Relaxed structures: Hf2ScN

A uniaxial stress strained Hf2ScN along [11-20]. Positive strain is tensile. Indices refer to the conventional cell of the ordered crystal (P63/mmc). The atoms and the rest of the lattice relaxed, so that the only stress is the imposed one.

Hf2ScN (P63/mmc), -2.4% uniaxial strain along [11-20], relaxed in r2SCAN:
{"group": "Cmcm", "cell": {"a": 3.151, "b": 5.63, "c": 15.725}, "sites": [["Hf", "8f", 0, 0.3336, 0.582], ["N", "4a", 0, 0, 0], ["Sc", "4c", 0, 0.3455, 0.25]]}

Hf2ScN (P63/mmc), -2.4% uniaxial strain along [11-20], relaxed in PBEsol:
{"group": "Cmcm", "cell": {"a": 3.123, "b": 5.577, "c": 15.612}, "sites": [["Hf", "8f", 0, 0.333, 0.5819], ["N", "4a", 0, 0, 0], ["Sc", "4c", 0, 0.344, 0.25]]}

Hf2ScN (P63/mmc), -2.4% uniaxial strain along [11-20], relaxed in HSE06:
{"group": "Cmcm", "cell": {"a": 3.156, "b": 5.636, "c": 15.72}, "sites": [["Hf", "8f", 0, 0.3339, 0.5818], ["N", "4a", 0, 0, 0], ["Sc", "4c", 0, 0.3437, 0.25]]}

Hf2ScN (P63/mmc), -1.2% uniaxial strain along [11-20], relaxed in r2SCAN:
{"group": "Cmcm", "cell": {"a": 3.189, "b": 5.611, "c": 15.693}, "sites": [["Hf", "8f", 0, 0.3335, 0.5818], ["N", "4a", 0, 0, 0], ["Sc", "4c", 0, 0.3395, 0.25]]}

Hf2ScN (P63/mmc), -1.2% uniaxial strain along [11-20], relaxed in PBEsol:
{"group": "Cmcm", "cell": {"a": 3.161, "b": 5.559, "c": 15.576}, "sites": [["Hf", "8f", 0, 0.3332, 0.5818], ["N", "4a", 0, 0, 0], ["Sc", "4c", 0, 0.3386, 0.25]]}

Hf2ScN (P63/mmc), -1.2% uniaxial strain along [11-20], relaxed in HSE06:
{"group": "Cmcm", "cell": {"a": 3.194, "b": 5.618, "c": 15.693}, "sites": [["Hf", "8f", 0, 0.3336, 0.5816], ["N", "4a", 0, 0, 0], ["Sc", "4c", 0, 0.3388, 0.25]]}

Hf2ScN (P63/mmc), +1.2% uniaxial strain along [11-20], relaxed in r2SCAN:
{"group": "Cmcm", "cell": {"a": 3.267, "b": 5.572, "c": 15.636}, "sites": [["Hf", "8f", 0, 0.3331, 0.0815], ["N", "4a", 0, 0, 0], ["Sc", "4c", 0, 0.3273, 0.75]]}

Hf2ScN (P63/mmc), +1.2% uniaxial strain along [11-20], relaxed in PBEsol:
{"group": "Cmcm", "cell": {"a": 3.238, "b": 5.524, "c": 15.509}, "sites": [["Hf", "8f", 0, 0.3334, 0.0815], ["N", "4a", 0, 0, 0], ["Sc", "4c", 0, 0.328, 0.75]]}

Hf2ScN (P63/mmc), +1.2% uniaxial strain along [11-20], relaxed in HSE06:
{"group": "Cmcm", "cell": {"a": 3.272, "b": 5.581, "c": 15.64}, "sites": [["Hf", "8f", 0, 0.3331, 0.0813], ["N", "4a", 0, 0, 0], ["Sc", "4c", 0, 0.3275, 0.75]]}

Hf2ScN (P63/mmc), +2.4% uniaxial strain along [11-20], relaxed in r2SCAN (doubtful):
{"group": "Cmcm", "cell": {"a": 3.306, "b": 5.553, "c": 15.61}, "sites": [["Hf", "8f", 0, 0.3328, 0.0813], ["N", "4a", 0, 0, 0], ["Sc", "4c", 0, 0.3214, 0.75]]}

Hf2ScN (P63/mmc), +2.4% uniaxial strain along [11-20], relaxed in PBEsol:
{"group": "Cmcm", "cell": {"a": 3.276, "b": 5.506, "c": 15.476}, "sites": [["Hf", "8f", 0, 0.3333, 0.0813], ["N", "4a", 0, 0, 0], ["Sc", "4c", 0, 0.3225, 0.75]]}

Hf2ScN (P63/mmc), +2.4% uniaxial strain along [11-20], relaxed in HSE06:
{"group": "Cmcm", "cell": {"a": 3.311, "b": 5.562, "c": 15.612}, "sites": [["Hf", "8f", 0, 0.3327, 0.0811], ["N", "4a", 0, 0, 0], ["Sc", "4c", 0, 0.3216, 0.75]]}

Hf2ScN (P63/mmc), +2.4% uniaxial strain along [11-20], other dimensions held, relaxed in r2SCAN:
{"group": "Cmcm", "cell": {"a": 3.306, "b": 5.591, "c": 15.664}, "sites": [["Hf", "8f", 0, 0.3328, 0.081], ["N", "4a", 0, 0, 0], ["Sc", "4c", 0, 0.3241, 0.75]]}

Hf2ScN (P63/mmc), +2.4% uniaxial strain along [11-20], other dimensions held, relaxed in PBEsol:
{"group": "Cmcm", "cell": {"a": 3.276, "b": 5.542, "c": 15.542}, "sites": [["Hf", "8f", 0, 0.3332, 0.081], ["N", "4a", 0, 0, 0], ["Sc", "4c", 0, 0.3249, 0.75]]}

Hf2ScN (P63/mmc), +2.4% uniaxial strain along [11-20], other dimensions held, relaxed in HSE06:
{"group": "Cmcm", "cell": {"a": 3.311, "b": 5.6, "c": 15.667}, "sites": [["Hf", "8f", 0, 0.3327, 0.0808], ["N", "4a", 0, 0, 0], ["Sc", "4c", 0, 0.3246, 0.75]]}
